Relaxed structures: P41212 SiO2(001) on I23 Bi12GeO20(100)

4 cells of SiO2(001) on 1 of Bi12GeO20(100), with [100] along [001]; the film is strained by +2.1% and +2.1% in the plane and −1.1% along its normal. The learned potential PET-MAD placed the film on the substrate, for up to three pairs of terminations. DFT then relaxed up to 6 Å on each side of the interface, with the rest of the substrate held and the rest of the film rigid, and the same atoms of each slab alone.

The strained slab of P41212 SiO2(001) alone (88 O and 44 Si atoms), relaxed in r2SCAN+rVV10:
132
Lattice="10.1127 0 0 0 10.1127 0 0 0 33.6" pbc="T T F"
O 6.639 2.454 7.238
O 1.562 7.665 7.268
Si 6.164 2.477 8.675
Si 1.099 7.568 8.707
O 4.678 1.905 9.13
O 9.736 6.947 9.13
O 9.716 1.389 9.245
O 4.664 6.452 9.225
O 6.076 4.102 9.306
Si 6.007 5.636 9.339
Si 0.945 0.573 9.377
O 0.997 9.149 9.441
O 2.18 1.489 9.678
O 7.234 6.547 9.686
O 2.044 6.799 9.842
O 7.096 1.778 9.866
Si 3.719 1.447 10.293
Si 8.773 6.499 10.297
Si 8.525 1.408 10.4
Si 3.478 6.462 10.384
O 8.93 4.978 10.821
O 3.883 10.041 10.817
O 3.586 4.968 10.988
O 8.612 10.024 11.001
O 3.932 7.499 11.536
O 3.771 2.423 11.585
O 8.995 2.436 11.554
O 8.834 7.478 11.585
Si 4.086 9.018 12.045
Si 4.007 3.921 12.136
Si 9.142 3.959 12.051
Si 9.059 8.976 12.139
O 0.547 4.124 12.568
O 5.554 4.127 12.572
O 0.492 9.19 12.575
O 5.602 9.176 12.569
O 3.031 9.292 13.249
O 8.09 4.237 13.255
O 3.067 4.18 13.418
O 8.123 9.227 13.425
Si 1.522 4.422 13.805
Si 6.579 4.422 13.805
Si 1.522 9.478 13.805
Si 6.579 9.478 13.805
O 1.317 0.9 14.266
O 6.373 0.9 14.266
O 1.317 5.956 14.266
O 6.373 5.956 14.266
O 1.204 3.428 15.038
O 6.261 3.428 15.038
O 1.204 8.484 15.038
O 6.261 8.484 15.038
Si 1.003 1.893 15.499
Si 6.059 1.893 15.499
Si 1.003 6.949 15.499
Si 6.059 6.949 15.499
O 4.525 1.691 15.96
O 9.581 1.691 15.96
O 4.525 6.747 15.96
O 9.581 6.747 15.96
O 1.997 1.571 16.731
O 7.053 1.571 16.731
O 1.997 6.628 16.731
O 7.053 6.628 16.731
Si 3.532 1.376 17.194
Si 8.588 1.376 17.194
Si 3.532 6.432 17.194
Si 8.588 6.432 17.194
O 3.74 4.899 17.655
O 8.797 4.899 17.655
O 3.74 9.955 17.655
O 8.797 9.955 17.655
O 3.85 2.37 18.427
O 8.906 2.37 18.427
O 3.85 7.426 18.427
O 8.906 7.426 18.427
Si 4.051 3.905 18.89
Si 9.107 3.905 18.89
Si 4.051 8.961 18.89
Si 9.107 8.961 18.89
O 0.529 4.105 19.352
O 5.585 4.105 19.352
O 0.529 9.161 19.352
O 5.585 9.161 19.352
O 3.057 4.229 20.121
O 8.113 4.229 20.121
O 3.057 9.285 20.121
O 8.113 9.285 20.121
Si 1.522 4.422 20.586
Si 6.579 4.422 20.586
Si 1.522 9.478 20.586
Si 6.579 9.478 20.586
O 1.317 0.9 21.047
O 6.373 0.9 21.047
O 1.317 5.956 21.047
O 6.373 5.956 21.047
O 1.233 3.428 21.827
O 6.289 3.428 21.827
O 1.233 8.484 21.827
O 6.289 8.484 21.827
Si 1.037 1.892 22.289
Si 6.093 1.892 22.289
Si 1.037 6.948 22.289
Si 6.093 6.948 22.289
O 4.578 1.706 22.804
O 9.635 1.706 22.804
O 4.578 6.762 22.804
O 9.635 6.762 22.804
O 2.05 1.558 23.498
O 7.106 1.558 23.498
O 2.05 6.615 23.498
O 7.106 6.615 23.498
Si 3.571 1.424 24.026
Si 8.627 1.424 24.026
Si 3.571 6.481 24.026
Si 8.627 6.481 24.026
O 3.842 4.982 24.569
O 8.899 4.982 24.569
O 3.842 10.039 24.569
O 8.899 10.039 24.569
O 3.768 2.5 25.217
O 8.825 2.5 25.217
O 3.768 7.557 25.217
O 8.825 7.557 25.217
Si 3.093 3.924 25.525
Si 8.15 3.924 25.525
Si 3.093 8.98 25.525
Si 8.15 8.98 25.525
O 1.899 4.221 26.4
O 6.956 4.221 26.4
O 1.899 9.277 26.4
O 6.956 9.277 26.4
